Relaxed point defects in AgBaSF (P4/nmm)

Each is one defect in a periodic cell, named by the atoms that it adds and removes. Nearby atoms may have rearranged, and its site needn't be the most stable one. Unless it was free, the lattice is the bulk crystal's, which may come from another functional.

One interstitial Ba atom (Ag12Ba13F12S12, charge -2), loosely relaxed in r2SCAN:
49
Lattice="-4.2448 8.4895 0 0 -4.2448 -9.3704 -8.4895 -8.4895 0" pbc="T T T"
Ag -9.657 -7.756 -9.045
Ag -5.734 2.855 -8.849
Ba -11.368 -4.103 -8.565
S -9.233 -9.995 -7.695
S -9.091 -5.627 -7.671
S -5.3 -5.556 -7.64
S -9.722 -1.29 -7.59
S -5.361 -1.229 -7.566
S -5.154 3.218 -6.543
Ba -7.453 -3.308 -6.313
Ba -3.221 -3.274 -6.283
Ba -7.389 -7.593 -6.214
Ba -7.449 0.931 -6.234
Ba -3.16 0.903 -6.228
Ba -11.769 -3.125 -5.516
F -7.444 -5.39 -4.769
F -5.384 -3.293 -4.766
F -9.554 -7.55 -4.694
F -3.417 -5.428 -4.744
F -9.363 -3.213 -4.654
F -7.506 -1.173 -4.685
F -3.297 -1.148 -4.675
F -5.379 0.801 -4.67
F -9.527 0.906 -4.667
F -3.008 2.904 -4.625
F -1.406 -3.018 -4.521
F -7.492 -9.359 -4.423
Ba -5.432 3.089 -3.4
Ba -5.429 -5.396 -3.211
Ba -5.401 -1.234 -3.178
Ba -9.504 -5.35 -3.133
Ba -9.564 -1.128 -2.993
Ba -1.244 -1.029 -2.944
S -3.259 5.176 -2.59
S -3.409 -3.406 -1.861
S -7.514 -7.297 -1.848
S -7.493 0.938 -1.8
S -3.486 1.159 -1.823
S -7.462 -3.189 -1.644
Ag -3.64 5.803 -0.322
Ag -1.497 1.235 -0.233
Ag -5.7 1.526 -0.156
Ag -7.335 -5.185 -0.146
Ag -7.247 -1.028 -0.062
Ag -3.918 -0.604 -0.14
Ag -8.389 2.43 -0.109
Ag -6.159 4.436 -0.067
Ag -5.149 -3.264 -0.029
Ag -3.345 3.202 -0.014

One interstitial Ba atom (Ag12Ba13F12S12, charge -1, atomic moments summing to 0.6 μB), relaxed in r2SCAN:
49
Lattice="-4.2448 8.4895 0 0 -4.2448 -9.3704 -8.4895 -8.4895 0" pbc="T T T"
Ag -9.765 -7.341 -9.331
Ag -8.117 -2.582 -9.199
Ag -9.532 -4.839 -8.467
S -9.727 -0.922 -8.504
S -9.628 -9.47 -7.802
S -5.048 -5.368 -7.763
S -5.306 -1.05 -7.731
S -5.442 3.218 -7.739
Ba -12.066 -3.278 -6.486
Ba -7.55 -7.141 -6.388
Ba -3.118 -3.091 -6.324
Ba -7.262 1.205 -6.3
Ba -3.148 1.182 -6.325
Ba -6.686 -3.419 -6.227
S -9.364 -4.496 -6.126
Ba -9.394 -1.47 -5.706
F -7.579 -9.412 -5.149
F -3.17 -5.255 -4.756
F -7.12 -1.108 -4.849
F -3.085 -0.948 -4.824
F -9.498 0.915 -4.755
F -5.218 1.126 -4.781
F -9.558 -7.359 -4.741
F -1.126 -3.111 -4.719
F -3.377 3.234 -4.732
F -7.076 -5.391 -4.508
F -4.942 -3.217 -4.465
F -10.28 -2.77 -3.868
Ba -9.592 -5.18 -3.201
Ba -5.13 -0.977 -3.177
Ba -0.98 -0.978 -3.225
Ba -5.327 3.273 -3.142
Ba -5.158 -5.311 -2.871
Ba -9.57 -0.833 -2.368
S -7.172 1.084 -2.036
S -7.366 -3.076 -1.815
S -3.078 -3.019 -1.804
S -7.577 -7.383 -1.671
S -3.184 1.141 -1.748
S -3.422 5.265 -1.606
Ag -7.756 -5.113 -0.247
Ag -5.015 -2.983 -0.205
Ag -3.061 -0.914 -0.169
Ag -7.094 -1.078 -0.093
Ag -5.312 1.236 -0.124
Ag -1.121 1.176 -0.15
Ag -5.556 5.084 -0.056
Ag -11.987 -1.162 -0.027
Ag -3.237 3.221 -0.034

One interstitial Ba atom (Ag12Ba13F12S12, charge +1, atomic moments summing to 0.5 μB), relaxed in r2SCAN:
49
Lattice="-4.2448 8.4895 0 0 -4.2448 -9.3704 -8.4895 -8.4895 0" pbc="T T T"
Ag -9.681 -7.359 -9.349
Ag -3.197 -1.116 -9.273
S -9.399 -0.938 -9.309
Ag -7.655 -9.355 -9.233
Ag -10.042 -3.352 -9.154
Ag -7.027 -1.536 -9.199
S -9.58 -5.325 -7.66
S -5.311 3.19 -7.722
S -9.564 -9.577 -7.634
S -5.258 -1.032 -7.606
S -5.246 -5.358 -7.521
Ba -9.562 -1.05 -6.536
Ba -3.201 1.049 -6.257
Ba -7.71 -7.208 -6.166
Ba -11.929 -3.471 -6.177
Ba -7.185 -3.434 -6.182
Ba -3.171 -3.181 -6.225
Ba -7.173 1.305 -6.21
F -7.377 -9.575 -4.91
F -7.505 -1.071 -4.918
F -9.567 -3.108 -4.849
F -9.552 0.961 -4.826
F -3.184 -1.042 -4.738
F -9.668 -7.38 -4.603
F -5.232 -3.257 -4.602
F -5.233 1.085 -4.612
F -3.212 3.106 -4.563
F -7.379 3.216 -4.581
F -5.374 5.238 -4.588
F -7.434 -5.31 -4.495
Ba -5.294 -1.09 -3.172
Ba -1.086 -1.07 -3.161
Ba -5.251 -5.363 -3
Ba -9.593 -5.261 -3.023
Ba -9.591 -1.052 -2.966
Ba -5.314 3.149 -2.968
S -7.51 -7.534 -1.783
S -7.54 -3.097 -1.694
S -3.117 -3.048 -1.713
S -7.317 0.925 -1.722
S -3.198 5.281 -1.629
S -3.187 1.086 -1.545
Ag -11.937 -1.177 -0.094
Ag -2.932 -1.097 -0.093
Ag -7.684 -0.99 -0.066
Ag -5.239 0.565 -0.05
Ag -0.968 1.148 -0.069
Ag -5.424 5.093 -0.07
Ag -5.343 -2.715 -0.013

One interstitial Ag atom (Ag13Ba12F12S12, charge +1), relaxed in r2SCAN:
49
Lattice="-4.2448 8.4895 0 0 -4.2448 -9.3704 -8.4895 -8.4895 0" pbc="T T T"
Ag -5.272 -7.423 -9.369
Ag -3.578 -4.886 -9.358
Ag -7.075 -9.933 -9.313
Ag -8.941 -7.952 -9.295
Ag -7.292 -5.355 -9.323
Ag -0.075 -4.113 -9.323
Ag -2.018 -2.174 -9.338
Ag -7.458 -0.926 -9.322
Ag -5.878 1.702 -9.328
S -5.28 -5.352 -7.653
S -9.474 -1.066 -7.681
S -9.462 -5.308 -7.608
S -5.296 -1.088 -7.597
S -9.465 -9.549 -7.517
S -5.273 3.174 -7.504
Ba -7.325 -7.444 -6.184
Ba -11.58 -3.196 -6.154
Ba -7.365 -3.2 -6.243
Ba -3.182 -3.19 -6.176
Ba -7.418 1.051 -6.207
Ba -3.133 1.05 -6.153
F -9.476 -7.439 -4.676
F -7.339 -5.305 -4.68
F -9.452 -3.201 -4.67
F -7.369 -1.076 -4.699
F -5.289 1.04 -4.666
F -7.412 3.173 -4.67
F -5.272 5.294 -4.693
F -5.285 -3.202 -4.639
F -11.582 -1.067 -4.644
F -3.159 -1.072 -4.639
F -9.483 1.047 -4.622
F -3.118 3.172 -4.627
Ba -1.013 -1.074 -3.167
Ba -5.296 3.177 -3.166
Ba -9.45 -5.315 -3.149
Ba -5.249 -5.313 -3.094
Ba -9.444 -1.084 -3.13
Ba -5.292 -1.071 -3.119
S -7.323 -7.423 -1.752
S -3.172 1.033 -1.77
S -3.123 5.291 -1.846
S -7.337 -3.162 -1.667
S -3.165 -3.221 -1.7
S -7.388 1.049 -1.614
Ag -5.419 1.386 -0.055
Ag -10.908 -1.833 0.001
Ag -9.404 0.798 -0.014
Ag -3.956 4.013 -0.01

One interstitial Ag atom (Ag13Ba12F12S12, charge -1), loosely relaxed in r2SCAN:
49
Lattice="-4.2448 8.4895 0 0 -4.2448 -9.3704 -8.4895 -8.4895 0" pbc="T T T"
Ag -8.866 -8.278 -9.306
Ag -5.373 -7.46 -9.271
Ag -10.692 -6.206 -9.305
Ag -3.334 -5.251 -9.331
Ag -5.288 -3.073 -9.32
Ag -7.632 -1.118 -9.269
Ag -3.311 -0.561 -9.292
Ag -5.495 1.224 -9.349
Ag -7.472 -5.528 -9.191
Ag -1.729 -2.771 -9.205
Ag -6.8 -9.944 -9.042
S -5.315 3.321 -7.896
S -5.33 -5.204 -7.689
S -5.33 -0.975 -7.744
S -1.243 -1.038 -7.457
S -9.419 -5.395 -7.445
S -9.347 -0.739 -7.342
Ba -11.698 -3.251 -6.287
Ba -3.297 -3.159 -6.163
Ba -7.416 -3.082 -6.237
Ba -3.334 1.118 -6.206
Ba -7.357 1.225 -6.2
Ba -7.424 -7.417 -5.95
F -9.782 -7.424 -4.769
F -11.717 -1.244 -4.771
F -7.414 -5.124 -4.69
F -9.552 -3.17 -4.725
F -1.146 -3.234 -4.705
F -7.349 -0.968 -4.658
F -3.336 -1.029 -4.669
F -9.384 1.18 -4.651
F -3.21 -5.215 -4.571
F -5.361 -3.142 -4.579
F -3.307 3.213 -4.64
F -5.347 1.13 -4.549
Ba -9.608 -5.297 -3.192
Ba -1.156 -1.066 -3.194
Ba -9.56 -1.025 -3.231
Ba -5.374 -5.306 -2.998
Ba -5.353 -1.025 -3.007
Ba -5.368 3.244 -2.999
S -7.568 -7.498 -2.642
S -3.254 5.38 -1.759
S -7.448 -3.121 -1.653
S -3.252 1.078 -1.714
S -3.265 -3.165 -1.582
S -7.374 1.077 -1.559
Ag -12.059 0.369 -0.264
Ag -9.367 0.763 -0.036

One interstitial Ag atom (Ag13Ba12F12S12, charge -3), relaxed in r2SCAN:
49
Lattice="-4.2448 8.4895 0 0 -4.2448 -9.3704 -8.4895 -8.4895 0" pbc="T T T"
Ag -9.425 -3.598 -9.327
Ag -5.325 -3.041 -9.344
Ag -6.241 -8.203 -9.249
Ag -7.304 -5.515 -9.18
Ag -12.047 -4.72 -9.202
Ag -9.086 -9.015 -8.819
S -5.312 -0.9 -7.81
S -5.29 -5.134 -7.683
S -5.471 3.248 -7.631
S -9.433 -0.908 -7.489
S -9.354 -5.388 -7.435
S -1.077 -0.844 -6.492
Ba -11.674 -3.071 -6.267
Ba -7.386 -3.011 -6.318
Ba -3.197 -3.027 -6.257
Ba -7.404 1.198 -6.327
Ba -3.292 1.21 -6.165
Ba -7.407 -7.286 -5.866
F -3.182 -5.161 -4.698
F -7.391 -4.935 -4.695
F -9.49 -3.041 -4.72
F -5.309 -3.025 -4.696
F -7.374 -0.923 -4.717
F -9.302 1.23 -4.689
F -9.823 -7.057 -4.574
F -1.127 -3.21 -4.604
F -11.494 -1.147 -4.622
F -3.431 -0.949 -4.608
F -5.426 1.178 -4.615
F -3.295 3.367 -4.623
Ba -1.124 -0.91 -3.323
Ba -9.592 -5.062 -3.051
Ba -5.28 -5.139 -3.146
Ba -9.491 -0.894 -3.131
Ba -5.392 -0.957 -3.03
Ba -5.384 3.287 -3.04
S -7.439 -7.288 -2.763
S -3.408 1.079 -1.786
S -3.323 5.533 -1.775
S -7.416 -2.968 -1.713
S -3.207 -3.072 -1.608
S -7.461 1.207 -1.535
Ag -7.365 -6.429 -0.489
Ag -1.481 1.267 -0.19
Ag -5.296 5.592 -0.064
Ag -10.174 -2.377 -0.04
Ag -3.309 -1.002 -0.02
Ag -7.665 3.379 -0.018
Ag -3.243 3.474 -0.008

One interstitial Ag atom (Ag13Ba12F12S12, charge -2, atomic moments summing to 0.6 μB), relaxed in r2SCAN:
49
Lattice="-4.2448 8.4895 0 0 -4.2448 -9.3704 -8.4895 -8.4895 0" pbc="T T T"
Ag -7.65 -0.861 -9.36
Ag -9.259 -3.518 -9.308
Ag -5.394 -3.038 -9.345
Ag -6.257 -8.192 -9.239
Ag -7.191 -5.484 -9.188
Ag -9.141 -9.069 -8.816
S -5.316 -0.894 -7.782
S -5.361 3.33 -7.786
S -5.288 -5.098 -7.63
S -9.421 -5.244 -7.483
S -9.429 -0.9 -7.483
S -1.127 -0.817 -6.505
Ba -11.693 -3.071 -6.286
Ba -7.404 1.255 -6.328
Ba -7.387 -3.027 -6.247
Ba -3.225 -3.013 -6.233
Ba -3.273 1.267 -6.188
Ba -7.438 -7.274 -5.902
F -7.357 -0.881 -4.753
F -5.124 -7.243 -4.696
F -3.195 -5.15 -4.685
F -9.507 -3.082 -4.702
F -9.757 -7.05 -4.558
F -7.411 -5.011 -4.596
F -1.123 -3.217 -4.64
F -5.324 -3.034 -4.641
F -11.52 -1.117 -4.642
F -3.46 -0.905 -4.63
F -5.409 1.232 -4.648
F -3.264 3.383 -4.602
Ba -1.178 -0.938 -3.359
Ba -9.459 -0.929 -3.209
Ba -5.281 -5.15 -3.104
Ba -9.599 -5.093 -2.984
Ba -5.396 -0.915 -3.044
Ba -5.371 3.309 -3.047
S -7.425 -7.451 -2.52
S -7.453 -2.93 -1.688
S -3.386 1.126 -1.739
S -3.29 5.539 -1.682
S -3.231 -3.06 -1.636
S -7.455 1.244 -1.607
Ag -7.328 -6.458 -0.324
Ag -12.051 -0.648 -0.347
Ag -9.937 -2.352 -0.098
Ag -3.434 -1.049 -0.045
Ag -1.48 1.15 -0.034
Ag -3.285 3.402 -0.047
Ag -5.424 5.479 -0.036

One interstitial Ag atom (Ag13Ba12F12S12, atomic moments summing to 0.6 μB), loosely relaxed in r2SCAN:
49
Lattice="-4.2448 8.4895 0 0 -4.2448 -9.3704 -8.4895 -8.4895 0" pbc="T T T"
Ag -5.332 -7.508 -9.364
Ag -9.38 -3.696 -9.358
Ag -8.758 -8.287 -9.317
Ag -10.584 -6.309 -9.287
Ag -3.31 -5.173 -9.337
Ag -5.286 -3.049 -9.349
Ag -1.688 -2.627 -9.331
Ag -7.577 -1.139 -9.313
Ag -3.384 -0.505 -9.255
Ag -7.38 -5.554 -9.213
S -5.325 -5.243 -7.708
S -5.35 -0.983 -7.739
S -5.361 3.283 -7.733
S -9.557 -0.948 -7.598
S -9.641 -9.539 -7.511
S -9.448 -5.401 -7.347
Ba -7.433 1.136 -6.264
Ba -11.701 -3.146 -6.207
Ba -7.428 -3.11 -6.241
Ba -3.26 -3.139 -6.204
Ba -3.285 1.117 -6.153
Ba -7.41 -7.4 -6.085
F -9.646 -7.407 -4.676
F -7.406 -5.19 -4.67
F -3.193 -5.25 -4.681
F -1.136 -3.152 -4.66
F -9.558 -3.078 -4.707
F -7.432 -0.979 -4.684
F -9.485 1.13 -4.654
F -7.467 -9.547 -4.624
F -5.346 -3.113 -4.639
F -3.282 -1.023 -4.648
F -5.389 1.121 -4.608
F -3.307 3.252 -4.648
Ba -9.625 -5.205 -3.218
Ba -5.289 -5.24 -3.119
Ba -9.559 -0.98 -3.114
Ba -5.372 -1.007 -3.053
Ba -1.149 -1.015 -3.12
Ba -5.389 3.249 -3.046
S -7.576 -7.243 -2.073
S -3.25 5.382 -1.754
S -7.44 -3.118 -1.697
S -3.264 1.095 -1.715
S -3.242 -3.142 -1.581
S -7.429 1.091 -1.554
Ag -6.813 -5.893 -0.064
Ag -12.258 -0.011 -0.011
Ag -5.478 5.577 -0.001

One interstitial S atom (Ag12Ba12F12S13, charge -2), relaxed in r2SCAN:
49
Lattice="-4.2448 8.4895 0 0 -4.2448 -9.3704 -8.4895 -8.4895 0" pbc="T T T"
Ag -3.188 -5.338 -9.275
Ag -5.284 -3.18 -9.31
Ag -7.538 -1.023 -9.293
Ag -3.161 -0.92 -9.286
Ag -5.306 1.144 -9.318
Ag -5.326 -7.398 -9.216
Ag -7.511 -5.308 -9.219
Ag -9.406 -7.529 -9.117
S -11.731 -3.234 -8.933
S -5.331 -1.079 -7.757
S -5.32 -5.263 -7.681
S -5.454 3.052 -7.574
S -9.448 -5.472 -7.51
S -1.263 -1.021 -7.52
S -9.45 -0.908 -7.542
Ba -7.461 -3.124 -6.311
Ba -3.201 -3.191 -6.22
Ba -7.363 1.037 -6.224
Ba -3.279 1.029 -6.206
Ba -11.712 -3.332 -6.065
Ba -7.43 -7.457 -5.984
F -7.402 -5.108 -4.762
F -9.756 -7.458 -4.696
F -9.514 -3.213 -4.656
F -5.326 -3.142 -4.691
F -11.699 -1.244 -4.716
F -9.349 1.094 -4.72
F -7.355 -1.09 -4.619
F -3.261 -1.096 -4.603
F -7.411 3.197 -4.623
F -5.398 5.248 -4.583
F -5.338 1.012 -4.524
F -3.254 3.082 -4.526
Ba -5.33 -5.288 -3.163
Ba -9.553 -1.056 -3.174
Ba -9.512 -5.344 -3.126
Ba -1.066 -1.046 -3.102
Ba -5.312 -1.111 -3.013
Ba -5.359 3.169 -3.007
S -7.391 -7.427 -2.729
S -3.212 5.243 -1.672
S -3.209 -3.195 -1.585
S -7.447 -3.141 -1.597
S -7.388 1.041 -1.599
S -3.257 1.031 -1.631
Ag -9.44 1.066 -0.299
Ag -7.321 -5.157 -0.197
Ag -11.485 -1.345 -0.135
Ag -1.357 1.126 -0.094

One interstitial S atom (Ag12Ba12F12S13), loosely relaxed in r2SCAN:
49
Lattice="-4.2448 8.4895 0 0 -4.2448 -9.3704 -8.4895 -8.4895 0" pbc="T T T"
Ag -9.602 -7.316 -9.364
Ag -11.785 -5.351 -9.364
Ag -7.44 -5.315 -9.363
Ag -1.074 -3.216 -9.35
Ag -5.28 1.029 -9.356
Ag -3.051 -5.331 -9.347
Ag -5.228 -3.371 -9.341
Ag -3.192 -1.094 -9.285
S -9.542 -1.067 -8.791
S -9.556 -9.566 -7.679
S -9.54 -5.304 -7.665
S -5.297 -1.081 -7.656
S -5.302 3.166 -7.672
S -5.294 -5.343 -7.642
S -9.533 -1.079 -6.725
Ba -3.175 1.048 -6.251
Ba -7.455 -7.411 -6.16
Ba -11.704 -3.23 -6.204
Ba -7.372 -3.248 -6.155
Ba -3.176 -3.211 -6.201
Ba -7.387 1.087 -6.158
F -9.588 -7.442 -4.652
F -3.165 -1.063 -4.696
F -5.257 1.058 -4.654
F -3.182 3.152 -4.653
F -7.41 -5.329 -4.57
F -9.553 -3.271 -4.598
F -5.265 -3.235 -4.613
F -11.733 -1.091 -4.597
F -7.363 -1.083 -4.591
F -9.548 1.118 -4.556
F -7.417 3.189 -4.597
F -5.31 5.27 -4.647
Ba -9.574 -5.341 -3.069
Ba -9.55 -1.096 -3.138
Ba -5.26 -1.068 -3.114
Ba -1.082 -1.083 -3.088
Ba -5.281 3.165 -3.086
Ba -5.287 -5.309 -2.977
S -7.463 -3.155 -1.651
S -7.367 0.998 -1.656
S -7.484 -7.49 -1.649
S -3.12 -3.168 -1.632
S -3.185 1.054 -1.584
S -3.181 5.264 -1.589
Ag -7.778 -5.257 -0.096
Ag -5.265 -2.839 -0.129
Ag -9.611 0.708 -0.137
Ag -7.054 3.053 -0.081

One interstitial S atom (Ag12Ba12F12S13, charge +2), relaxed in r2SCAN:
49
Lattice="-4.2448 8.4895 0 0 -4.2448 -9.3704 -8.4895 -8.4895 0" pbc="T T T"
Ag -7.275 -9.756 -9.352
Ag -5.297 -3.166 -9.362
Ag -5.181 -7.525 -9.305
Ag -7.192 -5.348 -9.32
Ag -12.509 -4.298 -9.285
Ag -8.989 -2.773 -9.254
Ag -1.729 -2.432 -9.319
Ag -6.995 -0.76 -9.34
Ag -3.169 -5.13 -9.221
S -10.567 -5.791 -8.973
S -5.23 -5.301 -7.683
S -9.256 -5.071 -7.612
S -9.546 -1.05 -7.616
S -5.354 3.172 -7.608
S -9.406 -9.547 -7.536
S -5.299 -1.152 -7.529
Ba -3.169 1.044 -6.257
Ba -7.288 -7.451 -6.189
Ba -3.184 -3.178 -6.14
Ba -11.587 -3.128 -6.1
Ba -7.305 -3.117 -6.089
Ba -7.426 1.018 -6.148
F -9.497 -7.433 -4.779
F -7.337 -5.312 -4.668
F -3.175 -1.03 -4.657
F -5.264 1.014 -4.678
F -7.42 3.166 -4.675
F -3.139 3.153 -4.735
F -5.272 5.305 -4.668
F -9.471 -3.162 -4.608
F -11.585 -1.039 -4.587
F -9.504 1.023 -4.572
F -5.249 -3.188 -4.548
F -7.394 -1.055 -4.547
Ba -9.501 -5.344 -3.222
Ba -1.046 -1.028 -3.205
Ba -5.296 3.145 -3.196
Ba -5.235 -5.312 -3.055
Ba -5.265 -1.07 -3.042
Ba -9.502 -1.081 -2.949
S -3.212 5.163 -1.758
S -7.372 -7.355 -1.729
S -3.162 1.013 -1.683
S -3.173 -3.156 -1.618
S -7.339 1.03 -1.622
S -7.439 -3.215 -1.437
Ag -9.632 -3.787 -0.173
Ag -5.29 5.814 -0.226
Ag -3.84 3.537 -0.031

One interstitial S atom (Ag12Ba12F12S13, charge -1, atomic moments summing to 0.6 μB), relaxed in r2SCAN:
49
Lattice="-4.2448 8.4895 0 0 -4.2448 -9.3704 -8.4895 -8.4895 0" pbc="T T T"
Ag -7.227 -9.275 -9.267
Ag -5.179 -7.358 -9.252
Ag -7.39 -5.388 -9.256
Ag -3.18 -5.268 -9.276
Ag -9.261 -3.23 -9.288
Ag -5.269 -3.15 -9.348
Ag -1.477 -3.003 -9.272
Ag -7.433 -1.036 -9.295
Ag -3.237 -0.813 -9.266
Ag -5.42 1.109 -9.327
Ag -9.406 -7.517 -9.178
Ag -11.588 -5.737 -9.226
S -5.314 -5.285 -7.668
S -5.322 -1.096 -7.696
S -9.474 -5.409 -7.584
S -9.461 -0.98 -7.579
S -1.209 -1.019 -7.552
S -5.417 3.071 -7.61
Ba -11.705 -3.255 -6.337
Ba -7.43 -3.156 -6.231
Ba -3.222 -3.204 -6.183
Ba -7.393 1.042 -6.193
Ba -3.277 1.031 -6.168
Ba -7.434 -7.447 -6.036
F -11.692 -1.239 -4.767
F -9.711 -7.442 -4.712
F -7.421 -5.179 -4.715
F -9.574 -3.208 -4.711
F -9.421 1.06 -4.699
F -5.343 5.252 -4.676
F -5.326 -3.186 -4.622
F -7.391 -1.088 -4.608
F -3.266 -1.101 -4.606
F -7.434 3.181 -4.615
F -3.247 3.184 -4.648
F -5.344 1.015 -4.545
Ba -9.576 -5.309 -3.134
Ba -5.319 -5.326 -3.08
Ba -9.574 -1.1 -3.134
Ba -1.082 -1.091 -3.13
Ba -5.331 3.18 -3.067
Ba -5.333 -1.101 -3.01
S -7.451 -7.457 -2.686
S -3.232 5.271 -1.67
S -7.467 -3.19 -1.602
S -3.209 -3.209 -1.614
S -7.41 1.038 -1.586
S -3.239 1.025 -1.642
S -7.504 -7.494 -0.148

One interstitial S atom (Ag12Ba12F12S13, charge +1, atomic moments summing to 0.7 μB), relaxed in r2SCAN:
49
Lattice="-4.2448 8.4895 0 0 -4.2448 -9.3704 -8.4895 -8.4895 0" pbc="T T T"
Ag -7.273 -9.802 -9.335
Ag -5.19 -7.51 -9.315
Ag -7.177 -5.348 -9.325
Ag -3.198 -5.137 -9.26
Ag -12.463 -4.359 -9.312
Ag -5.3 -3.16 -9.348
Ag -1.686 -2.47 -9.33
Ag -7.009 -0.769 -9.345
Ag -9.015 -2.8 -9.245
S -10.454 -5.84 -8.958
S -5.23 -5.295 -7.647
S -9.54 -1.027 -7.619
S -5.363 3.172 -7.593
S -9.425 -9.561 -7.509
S -9.241 -5.072 -7.5
S -5.298 -1.136 -7.539
Ba -3.159 1.06 -6.281
Ba -7.305 -7.441 -6.183
Ba -3.18 -3.179 -6.166
Ba -7.425 1.039 -6.163
Ba -11.596 -3.13 -6.121
Ba -7.313 -3.097 -6.094
F -9.51 -7.427 -4.766
F -7.343 -5.288 -4.664
F -3.181 -1.029 -4.666
F -5.267 1.018 -4.682
F -7.428 3.175 -4.66
F -3.153 3.157 -4.738
F -5.284 5.304 -4.672
F -5.248 -3.18 -4.55
F -9.478 -3.138 -4.603
F -11.592 -1.038 -4.593
F -9.503 1.03 -4.575
F -7.406 -1.034 -4.538
Ba -9.521 -5.334 -3.223
Ba -1.049 -1.022 -3.198
Ba -5.291 3.15 -3.19
Ba -5.255 -5.316 -3.048
Ba -5.268 -1.055 -3.048
Ba -9.532 -1.071 -2.924
S -7.403 -7.333 -1.773
S -3.241 5.175 -1.788
S -3.185 1.021 -1.69
S -3.178 -3.16 -1.627
S -7.353 1.031 -1.613
S -7.412 -3.207 -1.468
Ag -9.562 -3.846 -0.182
Ag -5.286 5.806 -0.201
Ag -3.796 3.53 -0.041
